Relaxed point defects in Ba3Ho2O5Cl2 (I4/mmm)

Each is one defect in a periodic cell, named by the atoms that it adds and removes. Nearby atoms may have rearranged, and its site needn't be the most stable one. Unless it was free, the lattice is the bulk crystal's, which may come from another functional.

O in place of one Ho atom (Ba15Cl10Ho9O26, charge -5), loosely relaxed in r2SCAN:
60
Lattice="8.8071 -4.4035 0 -4.4035 -8.8071 0 -2.2018 -2.2018 -12.4311" pbc="T T T"
O 0.395 -8.917 -12.42
O -4.24 -8.476 -12.425
Ba -2.241 -11.067 -12.034
O 4.274 -8.734 -11.742
Ho 0.025 -13.29 -10.359
Ho 0.082 -8.789 -10.35
Ho -4.422 -8.732 -10.357
Ho -0.067 -4.437 -10.36
O -4.299 -10.98 -10.052
O -0.092 -11.045 -10.048
O -2.166 -8.895 -10.037
O 2.173 -4.314 -10.027
O 2.204 -13.21 -9.897
O 0.007 -6.609 -9.882
Ho 4.389 -8.803 -9.794
O -2.157 -4.405 -9.695
O 4.406 -11.059 -9.639
O 2.136 -8.821 -9.574
O 4.391 -6.546 -9.621
Ba -2.193 -11.012 -8.383
Ba -2.146 -6.677 -8.36
Ba 6.686 -6.555 -8.384
Ba 2.129 -11.074 -8.337
Ba 2.142 -6.528 -8.33
Cl -4.348 -8.875 -7.285
Cl -0.071 -8.866 -7.273
Cl 4.375 -4.356 -7.278
Cl 0.029 -4.343 -7.291
Cl 4.434 -8.772 -7.036
Cl 6.631 -6.571 -5.296
Cl -2.09 -11.071 -5.2
Cl 2.267 -10.914 -5.187
Cl -2.225 -6.722 -5.202
Cl 2.057 -6.538 -5.183
Ba -4.468 -8.901 -4.08
Ba 0.019 -8.803 -4.052
Ba 4.512 -4.486 -4.09
Ba -0.1 -4.32 -4.081
Ba 4.509 -8.694 -4.004
O 4.099 -6.563 -2.668
O -2.183 -4.734 -2.655
O 6.621 -4.121 -2.656
O 0.303 -2.208 -2.66
O -2.159 -8.874 -2.557
O 0.072 -10.996 -2.548
O 2.193 -8.748 -2.49
O -0.055 -6.641 -2.492
O 4.408 -11.02 -2.404
O 2.179 -4.403 -2.394
Ho 2.239 -10.894 -2.079
Ho -2.232 -6.752 -2.067
Ho 2.077 -6.571 -2.06
Ho 2.339 -2.233 -2.101
O 6.614 -6.668 -1.627
Ba 8.241 -4.999 -0.67
Ba 4.899 -4.894 -0.662
Ba -0.544 -3.923 -0.666
Ba 4.922 -8.252 -0.611
O 2.005 -11.323 -0.001
O 1.99 -2.011 -0.007

O in place of one Ho atom (Ba15Cl10Ho9O26, charge -4, atomic moments summing to 0.9 μB), loosely relaxed in r2SCAN:
60
Lattice="8.8071 -4.4035 0 -4.4035 -8.8071 0 -2.2018 -2.2018 -12.4311" pbc="T T T"
Ba -2.24 -11.073 -12.064
O 4.259 -8.714 -11.853
Ho 0.022 -13.279 -10.364
Ho 0.07 -8.789 -10.361
Ho -4.425 -8.741 -10.371
Ho -0.059 -4.438 -10.371
O -4.31 -10.985 -10.079
O -0.086 -11.039 -10.07
O -2.174 -8.885 -10.072
O 2.175 -4.317 -10.047
O 2.203 -13.208 -9.922
Ho 4.38 -8.798 -9.875
O 0.001 -6.608 -9.905
O -2.177 -4.402 -9.775
O 4.402 -11.041 -9.72
O 4.387 -6.559 -9.675
O 2.146 -8.82 -9.631
Ba 2.135 -11.066 -8.351
Ba -2.194 -11.004 -8.4
Ba -2.159 -6.672 -8.382
Ba 6.676 -6.558 -8.405
Ba 2.143 -6.537 -8.344
Cl -4.355 -8.86 -7.302
Cl -0.066 -8.857 -7.28
Cl 0.017 -4.35 -7.307
Cl 4.37 -4.36 -7.29
Cl 4.435 -8.797 -7.105
Cl 6.628 -6.581 -5.29
Cl -2.106 -11.064 -5.176
Cl 2.259 -10.929 -5.164
Cl -2.218 -6.705 -5.175
Cl 2.08 -6.546 -5.159
Ba -4.476 -8.906 -4.07
Ba 4.518 -4.493 -4.077
Ba -0.098 -4.314 -4.068
Ba 0.015 -8.806 -4.043
Ba 4.505 -8.7 -4.019
O 4.175 -6.576 -2.61
O -2.188 -4.652 -2.609
O 6.628 -4.186 -2.589
O 0.239 -2.207 -2.595
O 0.06 -11.01 -2.526
O -2.176 -8.857 -2.52
O 2.206 -8.76 -2.474
O -0.04 -6.614 -2.461
O 4.409 -11.015 -2.39
O 2.187 -4.405 -2.374
Ho 2.232 -10.92 -2.098
Ho -2.224 -6.712 -2.096
Ho 2.113 -6.582 -2.082
Ho 2.313 -2.227 -2.12
O 6.649 -6.688 -1.398
Ba 8.358 -4.894 -0.582
Ba 4.819 -4.811 -0.595
Ba -0.431 -4.029 -0.58
Ba 4.826 -8.369 -0.547
O 2.04 -11.307 -0.011
O 2.588 -6.702 -0.003
O -2.079 -6.269 -0.013
O 1.994 -2.037 -0.021
